Relaxed structures: Sn(100) on NbC(001) (rock salt structure)

The metal film is strained to fit the substrate, and the learned potential PET-MAD placed it. DFT then relaxed the substrate's upper half and the film's two nearest planes, with the rest of the film rigid.

The substrate's slab alone (44 C and 44 Nb atoms), relaxed in r2SCAN+rVV10:
88
Lattice="3.1645 9.4936 0 -9.4936 6.3291 0 0 0 29.4797" pbc="T T F"
C -3.165 3.163 5.5
C -0.001 3.163 5.5
C -6.33 6.328 5.5
C -3.165 6.328 5.5
C -0.001 6.328 5.5
C -6.33 9.492 5.5
C -3.165 9.492 5.5
C -0.001 9.492 5.5
C 3.164 9.492 5.5
C -6.33 12.657 5.5
C -3.165 12.657 5.5
Nb -1.583 1.582 5.676
Nb -4.747 4.746 5.676
Nb -1.583 4.746 5.676
Nb 1.582 4.746 5.676
Nb -7.912 7.911 5.676
Nb -4.747 7.911 5.676
Nb -1.583 7.911 5.676
Nb 1.582 7.911 5.676
Nb -4.747 11.075 5.676
Nb -1.583 11.075 5.676
Nb -4.747 14.24 5.676
Nb 0 0 7.774
C -1.582 1.582 7.774
Nb -3.164 3.164 7.774
Nb 0 3.164 7.774
C -4.747 4.747 7.774
C -1.582 4.747 7.774
C 1.582 4.747 7.774
Nb -6.329 6.329 7.774
Nb -3.165 6.329 7.774
Nb 0 6.329 7.774
C -7.911 7.911 7.774
C -4.747 7.911 7.774
C -1.582 7.911 7.774
C 1.582 7.911 7.774
Nb -6.329 9.494 7.774
Nb -3.164 9.494 7.774
Nb 0 9.494 7.774
C -4.747 11.076 7.774
C -1.582 11.076 7.774
Nb -6.329 12.658 7.774
Nb -3.165 12.658 7.774
C -4.747 14.24 7.774
Nb -1.583 1.581 9.941
Nb -4.748 4.745 9.941
Nb -1.583 4.745 9.941
Nb 1.581 4.745 9.941
Nb -7.912 7.91 9.941
Nb -4.748 7.91 9.941
Nb -1.583 7.91 9.941
Nb 1.581 7.91 9.941
Nb -4.748 11.074 9.941
Nb -1.583 11.074 9.941
Nb -4.748 14.239 9.941
C -3.165 3.163 10.059
C -0.001 3.163 10.059
C -6.33 6.328 10.059
C -3.165 6.328 10.059
C -0.001 6.328 10.059
C -6.33 9.492 10.059
C -3.165 9.492 10.059
C -0.001 9.492 10.059
C 3.164 9.492 10.059
C -6.33 12.657 10.059
C -3.165 12.657 10.059
Nb -3.165 3.163 12.107
Nb -0.001 3.163 12.107
Nb -6.33 6.328 12.107
Nb -3.165 6.328 12.107
Nb -0.001 6.328 12.107
Nb -6.33 9.492 12.107
Nb -3.165 9.492 12.107
Nb -0.001 9.492 12.107
Nb 3.164 9.492 12.107
Nb -6.33 12.657 12.107
Nb -3.165 12.657 12.107
C -1.583 1.581 12.275
C -4.748 4.745 12.275
C -1.583 4.745 12.275
C 1.581 4.745 12.275
C -7.912 7.91 12.275
C -4.748 7.91 12.275
C -1.583 7.91 12.275
C 1.581 7.91 12.275
C -4.748 11.075 12.275
C -1.583 11.074 12.275
C -4.748 14.239 12.275

The strained film alone (48 Sn atoms), relaxed in r2SCAN+rVV10:
48
Lattice="3.1645 9.4936 0 -9.4936 6.3291 0 0 0 29.4797" pbc="T T F"
Sn -1.072 2.77 14.519
Sn -6.346 4.352 14.519
Sn -3.207 5.12 14.518
Sn -0.017 5.934 14.519
Sn -8.482 6.703 14.518
Sn -5.291 7.517 14.519
Sn -2.153 8.285 14.518
Sn 1.038 9.099 14.519
Sn -7.427 9.867 14.518
Sn -4.236 10.681 14.519
Sn -1.098 11.449 14.518
Sn -6.372 13.032 14.518
Sn -1.127 2.663 17.449
Sn -3.15 5.213 17.448
Sn -0.072 5.827 17.449
Sn -8.424 6.795 17.448
Sn -5.347 7.41 17.449
Sn -2.095 8.378 17.448
Sn 0.983 8.992 17.449
Sn -7.37 9.96 17.448
Sn -4.292 10.574 17.449
Sn -1.041 11.542 17.448
Sn -6.315 13.124 17.448
Sn -3.237 13.739 17.449
Sn -0.955 3.147 20.424
Sn -6.229 4.729 20.424
Sn -3.328 4.729 20.424
Sn -8.602 6.312 20.424
Sn 0.1 6.312 20.424
Sn -5.174 7.894 20.424
Sn -2.273 7.894 20.424
Sn -7.547 9.476 20.424
Sn 1.155 9.476 20.424
Sn -4.119 11.059 20.424
Sn -1.218 11.059 20.424
Sn -6.493 12.641 20.424
Sn -1.218 2.356 23.357
Sn -3.064 5.521 23.357
Sn -0.164 5.521 23.357
Sn -8.339 7.103 23.357
Sn -5.438 7.103 23.357
Sn -2.01 8.685 23.357
Sn 0.891 8.685 23.357
Sn -7.284 10.267 23.357
Sn -4.383 10.267 23.357
Sn -0.955 11.85 23.357
Sn -6.229 13.432 23.357
Sn -3.328 13.432 23.357
